Relaxed structures from a DFT study of an O vacancy holding one H in amorphous In-Ga-Zn oxide (In:Ga:Zn = 2:1:1)

They can include metastable forms and reference structures, such as a clean host or a free molecule. Learned potentials proposed many of the starting structures, and made any amorphous part.

A periodic cell (Ga18HIn36O98Zn18, charge +1), relaxed in r2SCAN:
171
Lattice="13.0015 0 0 0 13.0015 0 0 0 13.0015" pbc="T T T"
O 0.426 0.55 0.072
O 3.149 1.683 0.081
Zn 7.257 2.791 0.138
O 12.081 6.339 0.112
In 2.773 3.672 0.276
O 0.744 4.163 0.34
Ga 2.122 12.74 0.374
In 9.477 12.658 0.446
O 7.803 6.284 0.483
O 6.6 0.91 0.578
In 1.121 6.376 0.642
O 11.196 11.404 0.551
Ga 7.71 8.136 0.732
O 9.498 8.726 0.691
O 5.681 3.93 0.849
In 3.825 8.578 0.807
O 4.519 10.569 0.846
Ga 9.198 5.198 0.977
O 3.184 5.597 0.992
Ga 0.559 9.603 0.99
Zn 4.736 1.306 1.109
O 5.472 7.383 1.067
O 1.825 8.318 1.179
O 1.084 11.328 1.229
O 11.356 3.57 1.336
Ga 9.976 2.423 1.497
O 8.453 3.585 1.694
O 12.078 8.69 1.718
In 12.447 12.693 1.819
O 3.244 12.963 1.892
O 10.515 0.744 2.09
O 8.814 11.48 2.051
In 10.366 9.946 2.153
In 0.177 3.578 2.396
O 10.037 5.921 2.433
O 2.447 3.305 2.457
O 7.296 8.802 2.465
Zn 6.866 0.663 2.622
O 1.022 5.695 2.741
O 0.359 1.361 2.812
O 5.432 2.013 2.835
Zn 7.205 10.673 2.757
In 4.117 11.244 2.791
Zn 2.377 1.378 2.88
In 6.266 3.992 2.888
Ga 2.9 5.114 2.852
Zn 11.328 7.246 2.915
In 5.676 7.565 3.185
O 4.084 9.008 3.162
H 0.339 8.925 3.315
O 6 12.01 3.324
O 11.442 11.401 3.407
O 4.692 5.601 3.451
O 0.785 9.728 3.615
O 8.278 1.15 3.846
O 7.421 5.547 3.751
O 10.072 8.623 3.829
Ga 9.24 5.243 3.939
In 9.614 12.484 3.855
O 10.084 3.672 4.401
O 0.021 3.376 4.621
O 3.075 1.278 4.687
Zn 5.035 1.65 4.715
O 11.996 6.54 4.698
In 1.128 6.721 4.735
Zn 8.321 9.097 4.684
Ga 12.681 10.75 4.737
O 8.237 11.077 4.716
O 3.287 11.276 4.686
In 12.601 1.194 4.833
O 2.54 4.942 4.822
In 2.604 9.236 4.838
O 0.605 12.327 4.768
O 5.967 3.469 5.031
Ga 9.318 2.123 5.058
O 6.55 7.996 5.11
O 10.643 0.814 5.176
Zn 11.661 4.587 5.388
In 4.559 4.937 5.522
Zn 6.632 11.865 5.484
Ga 2.324 12.668 5.519
In 1.984 3.036 5.577
O 9.424 6.143 5.6
Zn 7.443 6.363 5.635
In 10.726 7.954 5.838
O 5.754 0.447 6.004
O 11.783 9.805 6.032
O 1.097 1.319 6.297
O 1.425 10.273 6.454
O 8.874 8.727 6.556
O 8.645 2.385 6.714
O 3.755 3.324 6.687
Zn 6.964 3.337 6.693
O 3.707 8.833 6.699
O 0.963 6.529 6.89
In 5.769 8.698 6.953
O 4.787 6.275 7.066
O 6.642 10.609 7.131
O 7.373 5.241 7.236
O 11.382 4.606 7.32
O 2.959 12.59 7.365
In 2.852 6.96 7.542
In 4.895 0.714 7.842
In 9.424 5.471 7.786
In 12.847 10.348 7.849
In 8.904 10.355 7.758
In 2.927 10.492 7.94
O 10.75 7.17 7.966
O 9.388 12.314 8.035
O 12.58 12.463 8.045
O 6.387 2.315 8.247
In 1.227 0.81 8.324
In 8.247 1.065 8.343
In 12.655 6.089 8.415
O 0.438 2.762 8.494
Ga 3.695 3.61 8.486
O 2.5 5.002 8.779
O 10.918 10.152 8.784
O 3.396 1.805 8.9
In 6.144 5.965 8.907
O 6.13 8.013 8.884
In 11.473 3.189 8.981
Ga 10.998 12.647 8.95
O 6.432 12.778 8.974
O 10.367 1.409 9.116
Ga 6.257 10.955 9.09
O 4.564 10.286 9.156
O 1.374 10.314 9.346
O 9.581 4.094 9.418
O 3.01 7.688 9.44
O 12.828 7.963 9.424
Ga 11.037 8.409 9.374
O 5.137 4.243 9.456
O 7.839 10.043 9.593
O 8.1 6.276 9.774
Zn 1.196 3.766 9.933
Ga 6.352 2.893 10.1
O 12.52 4.827 10.12
Zn 4.679 8.502 10.199
O 1.284 0.972 10.42
O 7.924 1.71 10.373
Zn 7.992 8.13 10.353
In 3.153 5.832 10.659
In 1.466 8.67 10.658
Ga 8.71 4.888 10.835
O 10.035 8.15 10.845
O 11.597 12.588 10.796
In 3.259 1.396 11.006
Zn 9.776 1.84 11.027
O 5.311 1.712 11.086
O 2.728 3.731 11.147
O 5.085 6.496 11.054
O 11.695 2.471 11.288
O 5.886 11.334 11.255
In 6.757 0.235 11.443
Ga 12.764 0.961 11.415
O 7.145 4.056 11.459
Zn 7.706 10.428 11.639
O 1.678 6.825 11.674
O 3.543 9.232 11.711
Zn 12.01 11.076 11.8
O 8.514 12.098 11.762
O 3.104 12.326 11.864
Ga 4.276 10.929 12.026
O 7.153 8.7 12.065
O 12.882 9.422 12.149
In 11.935 4.383 12.274
O 9.847 4.858 12.271
In 11.127 8.039 12.606
In 5.862 5.708 12.807
O 9.246 1.721 12.903

A periodic cell (Ga18HIn36O98Zn18, charge +1), relaxed in HSE06:
171
Lattice="13.0015 0 0 0 13.0015 0 0 0 13.0015" pbc="T T T"
O 0.429 0.558 0.063
O 3.161 1.691 0.068
O 12.107 6.349 0.093
Zn 7.254 2.821 0.152
In 2.726 3.656 0.264
O 0.727 4.172 0.334
In 9.491 12.643 0.443
Ga 2.118 12.74 0.369
O 7.777 6.292 0.526
O 11.203 11.405 0.541
O 6.594 0.943 0.581
In 1.134 6.374 0.642
O 9.545 8.692 0.717
Ga 7.759 8.142 0.758
In 3.808 8.613 0.787
O 4.466 10.591 0.843
O 5.719 3.97 0.882
Ga 9.179 5.2 0.984
O 3.179 5.552 0.985
Ga 0.56 9.603 0.972
Zn 4.728 1.322 1.124
O 5.401 7.392 1.097
O 1.826 8.322 1.164
O 1.062 11.333 1.201
O 11.377 3.556 1.329
Ga 9.998 2.412 1.458
O 8.489 3.567 1.667
O 12.098 8.697 1.733
In 12.441 12.701 1.798
O 3.228 12.969 1.889
O 8.843 11.461 2.041
O 10.517 0.736 2.074
In 10.393 9.944 2.154
O 2.42 3.293 2.445
In 0.178 3.58 2.394
O 10.041 5.899 2.439
O 7.276 8.806 2.457
Zn 6.854 0.679 2.633
O 1.028 5.698 2.732
O 0.338 1.346 2.813
Ga 2.891 5.1 2.841
Zn 7.223 10.686 2.755
In 4.106 11.257 2.795
Zn 2.35 1.368 2.889
O 5.424 2.028 2.851
In 6.231 4.007 2.918
Zn 11.317 7.245 2.921
In 5.637 7.609 3.189
O 4.076 9.043 3.182
H 0.356 8.961 3.29
O 5.988 12.01 3.293
O 11.447 11.41 3.394
O 4.682 5.618 3.462
O 0.8 9.75 3.617
O 8.29 1.136 3.839
O 7.444 5.484 3.771
O 10.081 8.634 3.829
In 9.618 12.483 3.833
Ga 9.258 5.22 3.948
O 10.086 3.662 4.442
O 0.021 3.371 4.601
O 3.041 1.279 4.699
Zn 5.003 1.659 4.73
O 12.013 6.55 4.706
In 1.142 6.731 4.735
Zn 8.336 9.113 4.705
Ga 12.68 10.759 4.716
O 8.221 11.089 4.681
O 3.273 11.282 4.68
In 12.599 1.195 4.829
O 2.527 4.923 4.797
O 0.592 12.335 4.81
In 2.596 9.242 4.851
Ga 9.321 2.1 5.059
O 5.928 3.481 5.055
O 6.554 7.982 5.107
O 10.648 0.8 5.155
Zn 11.675 4.585 5.39
In 4.52 4.94 5.521
Zn 6.62 11.859 5.485
Ga 2.317 12.656 5.531
In 1.968 3.036 5.574
O 9.436 6.152 5.594
Zn 7.45 6.341 5.617
In 10.743 7.96 5.831
O 5.705 0.424 6
O 11.814 9.798 6.015
O 1.063 1.353 6.308
O 1.443 10.29 6.466
O 8.921 8.758 6.557
O 8.609 2.325 6.699
O 3.713 3.347 6.692
Zn 6.962 3.338 6.703
O 3.701 8.835 6.711
O 0.991 6.49 6.895
In 5.752 8.678 6.935
O 4.777 6.267 7.05
O 6.648 10.57 7.112
O 7.399 5.245 7.246
O 11.391 4.6 7.324
O 2.936 12.599 7.377
In 2.86 6.96 7.551
In 4.891 0.713 7.846
In 9.446 5.475 7.77
In 8.936 10.336 7.804
In 12.849 10.382 7.823
O 10.768 7.157 7.955
In 2.919 10.497 7.951
O 9.397 12.296 8.08
O 12.585 12.474 8.06
O 6.379 2.301 8.246
In 1.224 0.83 8.32
In 8.23 1.039 8.34
In 12.667 6.068 8.402
O 0.423 2.757 8.522
Ga 3.71 3.616 8.491
O 2.521 5.003 8.804
O 10.947 10.109 8.766
O 3.41 1.813 8.9
In 6.162 5.968 8.907
O 6.089 7.998 8.857
O 6.431 12.756 8.92
In 11.473 3.204 8.999
Ga 6.259 10.942 9.036
Ga 11.008 12.687 8.953
O 10.364 1.432 9.1
O 4.56 10.306 9.148
O 1.355 10.269 9.327
O 9.595 4.13 9.412
O 5.168 4.246 9.434
O 3.006 7.675 9.444
Ga 11.07 8.38 9.369
O 12.836 7.893 9.457
O 7.818 10.022 9.59
O 8.083 6.284 9.804
Zn 1.2 3.781 9.933
Ga 6.357 2.878 10.095
O 12.522 4.833 10.119
Zn 4.664 8.508 10.18
O 1.295 0.969 10.412
O 7.92 1.673 10.355
Zn 8.037 8.122 10.413
In 1.46 8.643 10.647
In 3.165 5.828 10.67
Ga 8.707 4.886 10.836
O 10.069 8.161 10.846
O 11.607 12.609 10.791
In 3.263 1.398 11.001
Zn 9.777 1.816 11.014
O 5.312 1.693 11.063
O 5.083 6.474 11.085
O 2.732 3.732 11.151
O 11.7 2.484 11.285
O 5.87 11.368 11.265
Ga 12.776 0.982 11.408
O 7.168 4.019 11.447
In 6.76 0.248 11.479
Zn 7.65 10.443 11.623
O 1.717 6.834 11.692
O 3.549 9.248 11.699
Zn 12.019 11.089 11.796
O 8.491 12.095 11.791
O 3.09 12.337 11.858
Ga 4.262 10.947 12.016
O 7.186 8.702 12.104
O 12.879 9.421 12.14
In 11.925 4.396 12.276
O 9.843 4.896 12.276
In 11.151 8.036 12.6
O 9.279 1.684 12.884
In 5.829 5.746 12.859

A periodic cell (Ga18HIn36O98Zn18, charge +1), relaxed in r2SCAN:
171
Lattice="13.0015 0 0 0 13.0015 0 0 0 13.0015" pbc="T T T"
O 0.475 0.525 0.022
O 3.194 1.697 0.051
Zn 7.278 2.805 0.142
O 12.065 6.339 0.101
In 2.771 3.676 0.262
O 0.745 4.165 0.337
O 7.861 6.297 0.413
Ga 2.133 12.675 0.402
In 9.471 12.699 0.425
O 11.193 11.47 0.516
O 6.627 0.914 0.561
In 1.099 6.418 0.631
O 9.527 8.797 0.602
Ga 7.771 8.145 0.68
O 5.697 3.948 0.812
In 3.854 8.571 0.785
O 4.428 10.6 0.831
Ga 9.25 5.218 0.953
O 3.14 5.613 0.981
O 5.495 7.35 1.01
Zn 4.751 1.307 1.107
O 1.859 8.323 1.207
O 1.055 11.323 1.328
O 11.369 3.594 1.366
Ga 9.979 2.456 1.51
O 8.465 3.628 1.697
O 12.071 8.707 1.66
In 12.448 12.742 1.778
Ga 0.72 9.582 1.851
O 3.26 12.983 1.866
O 8.837 11.514 2.049
O 10.526 0.771 2.073
In 10.387 9.986 2.091
O 2.433 3.299 2.417
In 0.188 3.584 2.435
O 10.025 5.999 2.417
O 7.331 8.797 2.402
Zn 6.909 0.658 2.604
O 0.976 5.715 2.724
Zn 7.243 10.659 2.739
O 5.488 2.017 2.812
Ga 2.87 5.098 2.836
In 4.142 11.298 2.8
O 0.393 1.347 2.86
In 6.24 3.998 2.861
Zn 11.343 7.322 2.913
Zn 2.428 1.427 2.97
In 5.773 7.474 3.12
O 4.192 8.951 3.083
O 6.041 11.997 3.314
O 4.671 5.555 3.418
O 11.516 11.417 3.375
O 7.346 5.625 3.695
O 0.805 9.566 3.708
O 8.311 1.135 3.848
O 10.084 8.7 3.815
In 9.68 12.5 3.85
Ga 9.171 5.317 3.884
O 9.979 3.729 4.349
O 3.335 0.903 4.534
Zn 5.096 1.613 4.711
O 12.915 3.452 4.684
O 11.983 6.61 4.716
In 1.102 6.729 4.665
In 2.744 9.061 4.665
Zn 8.333 9.122 4.682
Ga 12.711 10.69 4.684
O 3.298 11.09 4.695
O 8.294 11.096 4.714
O 2.476 4.959 4.764
In 12.729 1.197 4.892
Ga 9.353 2.134 5.035
O 5.96 3.449 5.035
O 10.723 0.868 5.13
O 6.578 8.022 5.07
O 0.633 12.242 5.054
Zn 11.506 4.669 5.313
In 4.462 4.835 5.469
Zn 6.705 11.872 5.48
Ga 2.451 12.611 5.463
O 9.396 6.191 5.553
Zn 7.401 6.365 5.638
In 10.711 8.017 5.83
O 5.866 0.449 6.042
O 11.788 9.867 6.07
O 1.326 1.476 6.181
In 1.468 3.62 6.224
O 8.871 8.765 6.566
H 1.132 8.964 6.614
O 1.354 9.906 6.558
O 8.672 2.382 6.694
Zn 6.986 3.329 6.674
O 3.562 3.379 6.704
O 3.706 8.79 6.676
O 1.072 5.974 6.806
In 5.784 8.709 6.9
O 4.807 6.21 6.988
O 6.65 10.615 7.137
O 7.386 5.233 7.216
O 11.331 4.617 7.273
O 2.943 12.464 7.337
In 2.886 6.845 7.523
In 4.946 0.653 7.845
In 9.405 5.514 7.788
In 8.943 10.372 7.791
O 10.756 7.178 7.932
In 12.77 10.484 7.932
In 2.971 10.4 7.982
O 12.61 12.589 8.04
O 9.44 12.338 8.069
In 1.321 0.889 8.193
O 6.398 2.296 8.226
O 0.536 2.969 8.192
In 8.263 1.073 8.316
In 12.643 6.067 8.333
Ga 3.783 3.582 8.494
O 2.593 4.989 8.817
O 6.089 8.015 8.821
O 10.902 10.139 8.841
O 3.435 1.748 8.865
In 11.506 3.241 8.929
In 6.137 5.977 8.867
O 6.48 12.754 8.996
Ga 11.027 12.755 8.977
O 10.404 1.496 9.081
O 12.936 7.998 9.124
Ga 6.289 10.928 9.089
O 4.587 10.302 9.209
O 1.379 10.405 9.323
O 9.617 4.137 9.421
O 5.207 4.228 9.443
O 2.965 7.728 9.371
Ga 11.125 8.386 9.382
O 7.862 10.022 9.599
O 8.078 6.279 9.745
Zn 1.239 3.704 9.91
Ga 6.398 2.889 10.09
O 12.585 4.803 10.054
Zn 4.678 8.477 10.186
O 1.232 1.323 10.301
O 7.961 1.719 10.349
Zn 8.094 8.124 10.363
In 1.415 8.709 10.624
In 3.12 5.865 10.682
Ga 8.731 4.928 10.828
O 10.093 7.959 10.787
O 11.65 12.637 10.781
In 3.267 1.397 11.001
O 5.33 1.702 11.039
Zn 9.786 1.956 11.021
O 5.072 6.501 11.007
O 2.769 3.745 11.138
O 11.71 2.509 11.265
O 5.88 11.343 11.289
In 6.771 0.238 11.43
Ga 12.791 1.004 11.395
O 7.173 4.069 11.448
O 1.627 6.861 11.644
Zn 7.693 10.434 11.647
O 3.547 9.218 11.683
O 12.674 9.357 11.705
O 8.519 12.099 11.747
Zn 12.014 11.078 11.795
O 3.03 12.319 11.811
O 7.169 8.688 12.024
Ga 4.241 10.932 11.992
In 11.961 4.398 12.272
O 9.867 4.803 12.257
In 11.212 8.104 12.576
In 5.917 5.705 12.738
O 9.256 1.765 12.899

A periodic cell (Ga18HIn36O98Zn18, charge +1), relaxed in HSE06:
171
Lattice="13.0015 0 0 0 13.0015 0 0 0 13.0015" pbc="T T T"
O 0.477 0.525 0.019
O 3.209 1.716 0.039
O 12.092 6.348 0.081
Zn 7.276 2.833 0.156
In 2.726 3.666 0.255
O 0.728 4.174 0.335
O 7.844 6.306 0.448
Ga 2.127 12.664 0.403
In 9.494 12.677 0.415
O 11.209 11.465 0.513
O 6.621 0.951 0.56
In 1.11 6.415 0.634
O 9.573 8.767 0.629
Ga 7.819 8.152 0.702
O 5.733 3.991 0.842
In 3.838 8.594 0.772
O 4.371 10.614 0.831
Ga 9.234 5.215 0.957
O 3.128 5.576 0.982
O 5.434 7.351 1.033
Zn 4.745 1.324 1.117
O 1.862 8.32 1.212
O 1.043 11.323 1.315
O 11.388 3.579 1.362
Ga 10.002 2.439 1.473
O 8.501 3.606 1.669
O 12.085 8.707 1.671
In 12.448 12.744 1.772
Ga 0.728 9.582 1.853
O 3.249 12.991 1.862
O 8.869 11.497 2.033
O 10.534 0.759 2.058
In 10.413 9.983 2.097
O 2.405 3.293 2.412
In 0.185 3.59 2.439
O 10.028 5.975 2.422
O 7.314 8.801 2.394
Zn 6.899 0.678 2.61
O 0.977 5.718 2.724
Zn 7.265 10.675 2.738
O 5.479 2.034 2.826
Ga 2.859 5.088 2.831
In 4.135 11.308 2.797
O 0.371 1.343 2.861
In 6.2 4.015 2.888
Zn 11.332 7.317 2.919
Zn 2.401 1.419 2.97
In 5.747 7.507 3.119
O 4.188 8.973 3.095
O 6.029 12.002 3.277
O 4.658 5.569 3.432
O 11.519 11.42 3.372
O 7.357 5.583 3.707
O 0.823 9.598 3.701
O 8.325 1.123 3.834
O 10.092 8.704 3.818
In 9.683 12.499 3.825
Ga 9.177 5.3 3.89
O 9.971 3.724 4.389
O 3.29 0.918 4.55
Zn 5.058 1.618 4.721
O 12.915 3.454 4.678
O 11.997 6.618 4.728
In 1.114 6.724 4.671
In 2.736 9.062 4.658
Zn 8.347 9.135 4.705
Ga 12.72 10.702 4.678
O 3.293 11.091 4.681
O 8.272 11.107 4.669
O 2.462 4.948 4.755
In 12.726 1.199 4.886
Ga 9.354 2.113 5.033
O 10.728 0.855 5.11
O 5.922 3.46 5.057
O 6.58 8.009 5.07
O 0.63 12.255 5.062
Zn 11.51 4.669 5.318
In 4.43 4.841 5.473
O 9.403 6.2 5.548
Zn 6.687 11.863 5.476
Ga 2.449 12.595 5.465
Zn 7.405 6.345 5.624
In 10.729 8.022 5.826
O 5.813 0.426 6.035
O 11.815 9.862 6.061
O 1.284 1.497 6.198
In 1.455 3.619 6.224
O 8.921 8.8 6.567
H 1.151 8.992 6.592
O 1.359 9.933 6.559
O 8.64 2.321 6.679
Zn 6.986 3.326 6.68
O 3.529 3.405 6.716
O 3.683 8.791 6.682
O 1.087 5.968 6.818
In 5.75 8.685 6.88
O 4.792 6.21 6.974
O 6.641 10.573 7.103
O 7.405 5.236 7.226
O 11.334 4.615 7.28
O 2.924 12.466 7.339
In 2.888 6.841 7.539
In 9.419 5.521 7.781
In 8.978 10.356 7.835
In 4.949 0.662 7.852
O 10.768 7.17 7.926
In 12.774 10.505 7.913
In 2.964 10.409 7.986
O 9.45 12.324 8.107
O 12.619 12.593 8.056
In 1.321 0.907 8.191
O 6.398 2.283 8.226
O 0.531 2.979 8.205
In 8.253 1.05 8.319
In 12.648 6.048 8.325
Ga 3.785 3.59 8.5
O 2.61 4.999 8.839
O 6.047 7.997 8.791
O 10.932 10.109 8.829
O 3.444 1.755 8.863
In 11.509 3.254 8.944
In 6.154 5.977 8.87
O 6.482 12.731 8.948
Ga 6.289 10.913 9.017
Ga 11.04 12.78 8.982
O 10.411 1.512 9.072
O 12.945 7.942 9.15
O 4.587 10.314 9.192
O 1.368 10.366 9.304
O 5.232 4.227 9.416
O 9.625 4.161 9.412
O 2.96 7.717 9.377
Ga 11.153 8.364 9.379
O 7.838 10.005 9.588
O 8.07 6.285 9.768
Zn 1.24 3.722 9.91
Ga 6.401 2.876 10.085
O 12.581 4.81 10.052
Zn 4.664 8.482 10.168
O 1.245 1.31 10.296
O 7.958 1.691 10.335
Zn 8.139 8.115 10.418
In 1.408 8.685 10.614
In 3.132 5.865 10.695
Ga 8.729 4.919 10.825
O 10.125 7.974 10.794
O 11.661 12.65 10.78
In 3.269 1.401 10.999
O 5.329 1.681 11.011
Zn 9.793 1.928 11.009
O 5.074 6.48 11.028
O 2.766 3.751 11.141
O 11.724 2.521 11.259
O 5.857 11.381 11.309
Ga 12.803 1.017 11.394
O 7.188 4.041 11.439
In 6.773 0.25 11.459
Zn 7.63 10.449 11.623
O 1.667 6.873 11.665
O 3.557 9.23 11.676
O 12.687 9.357 11.699
Zn 12.04 11.086 11.796
O 8.494 12.095 11.773
O 3.016 12.332 11.811
Ga 4.224 10.947 11.989
O 7.202 8.688 12.057
In 11.95 4.405 12.279
O 9.865 4.833 12.259
In 11.242 8.107 12.577
In 5.904 5.738 12.773
O 9.295 1.724 12.879

A periodic cell (Ga18HIn36O98Zn18, charge +1), relaxed in r2SCAN:
171
Lattice="13.0015 0 0 0 13.0015 0 0 0 13.0015" pbc="T T T"
O 0.483 0.528 0.098
O 3.2 1.704 0.135
Zn 7.421 2.8 0.058
O 12.064 6.332 0.146
In 2.629 3.643 0.264
O 7.765 6.258 0.425
Ga 2.107 12.579 0.413
In 9.463 12.648 0.407
O 6.685 0.943 0.533
O 0.66 4.199 0.455
O 11.176 11.421 0.506
In 1.115 6.439 0.606
Ga 7.737 8.114 0.675
In 3.89 8.582 0.724
O 9.533 8.686 0.655
O 5.701 3.831 0.805
O 4.563 10.573 0.8
Zn 4.944 1.8 0.885
O 3.193 5.543 0.852
Ga 9.174 5.222 0.981
O 1.89 8.357 1.047
O 5.439 7.329 1.083
O 0.99 11.23 1.311
O 11.322 3.545 1.395
Ga 9.947 2.403 1.558
O 8.442 3.593 1.691
O 12.107 8.689 1.726
In 12.442 12.678 1.778
Ga 0.779 9.497 1.896
O 3.11 12.83 1.941
O 8.852 11.466 2.034
O 10.535 0.715 2.086
In 10.399 9.956 2.082
O 7.264 8.818 2.334
In 0.122 3.463 2.416
O 10.019 5.958 2.418
O 2.364 3.336 2.518
Zn 6.824 0.659 2.555
O 1.258 5.957 2.74
Zn 2.473 1.387 2.772
O 5.43 2.041 2.802
Ga 2.994 5.164 2.754
Zn 7.259 10.64 2.771
In 4.2 11.257 2.764
In 6.322 4.009 2.864
Zn 11.289 7.318 2.886
O 0.341 1.319 2.953
In 5.738 7.564 3.212
O 4.074 9.034 3.158
O 4.73 5.541 3.311
O 6.064 12.005 3.309
O 11.568 11.39 3.413
O 7.398 5.667 3.636
O 8.295 1.178 3.734
O 10.102 8.726 3.835
O 0.957 9.418 3.777
In 9.644 12.498 3.796
Ga 9.194 5.356 3.94
O 9.951 3.702 4.378
O 3.115 1.262 4.613
O 0.112 3.805 4.577
Zn 5.097 1.702 4.699
O 11.793 6.488 4.653
Ga 12.763 10.557 4.657
O 8.299 11.185 4.726
O 2.662 4.962 4.833
In 0.783 5.979 4.75
Zn 8.413 9.225 4.753
O 3.5 11.356 4.765
In 12.611 0.867 4.908
In 2.774 9.4 4.902
Ga 9.244 2.112 5.019
O 6.085 3.459 4.998
O 6.686 8.319 5.026
O 0.727 12.109 4.984
O 10.624 0.837 5.14
In 2.074 3.006 5.414
Zn 11.428 4.43 5.434
In 4.672 4.945 5.533
Zn 6.674 11.945 5.487
Ga 2.458 12.709 5.507
O 9.295 6.208 5.613
H 5.644 6.445 5.561
Zn 7.323 6.449 5.622
In 10.739 7.951 5.856
O 5.731 0.489 6.014
O 11.931 9.722 6.048
O 1.071 1.411 6.219
O 3.873 8.239 6.231
O 3.815 3.144 6.601
O 8.968 8.788 6.601
O 8.642 2.329 6.702
Zn 7.032 3.402 6.705
O 0.938 6.573 6.724
O 1.682 9.93 6.698
In 5.775 8.849 6.902
O 6.749 10.699 7.102
O 11.32 4.628 7.321
O 7.35 5.265 7.291
O 2.91 12.688 7.382
O 4.402 5.589 7.543
In 2.806 6.947 7.522
In 4.864 0.954 7.813
In 9.359 5.571 7.84
In 8.962 10.382 7.814
In 12.904 10.274 7.878
O 10.769 7.165 7.97
O 12.601 12.447 7.999
O 9.403 12.339 8.097
In 2.874 10.706 8.181
In 1.203 0.879 8.289
O 6.421 2.428 8.289
Ga 3.681 3.841 8.336
In 8.238 1.087 8.383
In 12.691 6.07 8.357
O 0.299 2.732 8.481
O 6.049 7.905 8.724
O 2.219 4.98 8.812
O 4.683 10.122 8.791
O 10.956 10.16 8.806
O 3.339 1.95 8.894
O 6.374 12.86 8.935
In 11.382 3.229 8.991
In 6.077 5.876 8.963
Ga 6.275 11.032 9.019
Ga 11.041 12.657 8.964
O 10.357 1.414 9.154
O 12.929 8.041 9.152
O 9.508 4.108 9.413
O 2.952 7.721 9.398
Ga 11.113 8.409 9.386
O 1.329 10.472 9.503
O 7.793 10.021 9.569
O 4.996 4.195 9.653
O 8.042 6.278 9.794
Zn 1.094 3.708 9.918
O 12.432 4.86 10.099
Zn 4.687 8.435 10.114
Ga 6.296 2.903 10.153
Zn 8.056 8.122 10.35
O 1.269 0.976 10.404
O 7.905 1.71 10.423
In 3.088 5.793 10.624
In 1.415 8.681 10.661
O 10.056 8.018 10.785
O 11.601 12.605 10.818
Ga 8.691 4.914 10.852
In 3.21 1.471 11.005
Zn 9.795 1.823 11.043
O 5.272 1.69 11.132
O 5.009 6.506 11.062
O 5.813 11.327 11.098
O 2.571 3.708 11.178
O 11.723 2.475 11.341
In 6.72 0.22 11.422
Ga 12.777 0.949 11.437
O 7.135 4.066 11.468
O 1.609 6.805 11.615
O 3.604 9.242 11.613
Zn 7.635 10.412 11.598
O 12.669 9.308 11.754
Zn 12.021 11.027 11.767
O 8.448 12.069 11.759
O 3.066 12.318 11.865
O 7.142 8.678 12.024
Ga 4.263 10.943 12.001
In 11.909 4.402 12.285
O 9.824 4.816 12.289
In 11.191 8.066 12.566
In 5.779 5.669 12.814
O 9.291 1.72 12.918
